Relaxed crystal structures

CsReO4 (I41/amd), relaxed in r2SCAN+rVV10:
{"group": "I4_1/amd", "origin": 2, "cell": {"a": 5.81, "c": 14.614}, "sites": [["Cs", "4a", 0, 0.75, 0.125], ["Re", "4b", 0, 0.25, 0.375], ["O", "16h", 0, 0.0059, 0.3074]]}

Cs2Se2O5 (C2/c), relaxed in r2SCAN+rVV10:
{"group": "C2/c", "cell": {"a": 13.016, "b": 7.904, "c": 7.691, "beta": 93.98}, "sites": [["Cs", "8f", 0.1529, 0.6551, 0.3385], ["Se", "8f", 0.0938, 0.1589, 0.3798], ["O", "4e", 0, 0.0207, 0.25], ["O", "8f", 0.1906, 0.0251, 0.4116], ["O", "8f", 0.1251, 0.2913, 0.2241]]}

Cs2S3O6 (C2/c), relaxed in r2SCAN+rVV10:
{"group": "C2/c", "cell": {"a": 13.483, "b": 7.956, "c": 7.951, "beta": 92.11}, "sites": [["Cs", "8f", 0.1443, 0.6563, 0.3483], ["S", "8f", 0.1099, 0.1943, 0.3606], ["S", "4e", 0, 0.0347, 0.25], ["O", "8f", 0.1785, 0.0689, 0.4303], ["O", "8f", 0.1502, 0.2929, 0.2241], ["O", "8f", 0.0627, 0.3001, 0.4841]]}

Cs2W2O7 (R-3m), relaxed in r2SCAN+rVV10:
{"group": "R-3m", "cell": {"a": 6.225, "c": 27.107}, "sites": [["Cs", "6c", 0, 0, 0.2098], ["W", "6c", 0, 0, 0.0699], ["O", "3a", 0, 0, 0], ["O", "18h", 0.1497, 0.8503, 0.0945]]}

Cs2S2O5 (C2/c), relaxed in r2SCAN+rVV10:
{"group": "C2/c", "cell": {"a": 14.226, "b": 7.792, "c": 7.348, "beta": 107.27}, "sites": [["Cs", "8f", 0.1492, 0.7036, 0.1963], ["S", "8f", 0.0765, 0.1825, 0.1535], ["O", "4e", 0, 0.3027, 0.25], ["O", "8f", 0.139, 0.0872, 0.3217], ["O", "8f", 0.1335, 0.3272, 0.1054]]}

Cs2Se2O5 (C2/c), relaxed in r2SCAN:
{"group": "C2/c", "cell": {"a": 15.756, "b": 8.129, "c": 6.872, "beta": 109.14}, "sites": [["Cs", "8f", 0.1679, 0.6791, 0.1878], ["Se", "8f", 0.0728, 0.1601, 0.1315], ["O", "4e", 0, 0.2781, 0.25], ["O", "8f", 0.1336, 0.0459, 0.3286], ["O", "8f", 0.1386, 0.3158, 0.1171]]}

CsSeO3 (Cc), relaxed in r2SCAN+rVV10:
{"group": "Cc", "cell": {"a": 13.213, "b": 8.058, "c": 8.023, "beta": 91.69}, "sites": [["Cs", "4a", 0.15, 0.6363, 0.34], ["Cs", "4a", 0.8462, 0.6428, 0.1257], ["Se", "4a", 0.0959, 0.1591, 0.3555], ["Se", "4a", 0.9047, 0.15, 0.1218], ["O", "4a", -0.0048, 0.0351, 0.2845], ["O", "4a", 0.1852, 0.0288, 0.4079], ["O", "4a", 0.1247, 0.2764, 0.1976], ["O", "4a", 0.0573, 0.2718, 0.5096], ["O", "4a", 0.8176, 0.0055, 0.1068], ["O", "4a", 0.8611, 0.2952, 0.2449]]}

Cs2SeO4 (Pnma), relaxed in r2SCAN+rVV10:
{"group": "Pnma", "cell": {"a": 8.32, "b": 6.354, "c": 11.154}, "sites": [["Cs", "4c", 0.6729, 0.25, 0.4078], ["Cs", "4c", 0.9861, 0.25, 0.7017], ["Se", "4c", 0.2369, 0.25, 0.4193], ["O", "4c", 0.0391, 0.25, 0.4124], ["O", "4c", 0.2996, 0.25, 0.56], ["O", "8d", 0.3083, 0.038, 0.3522]]}
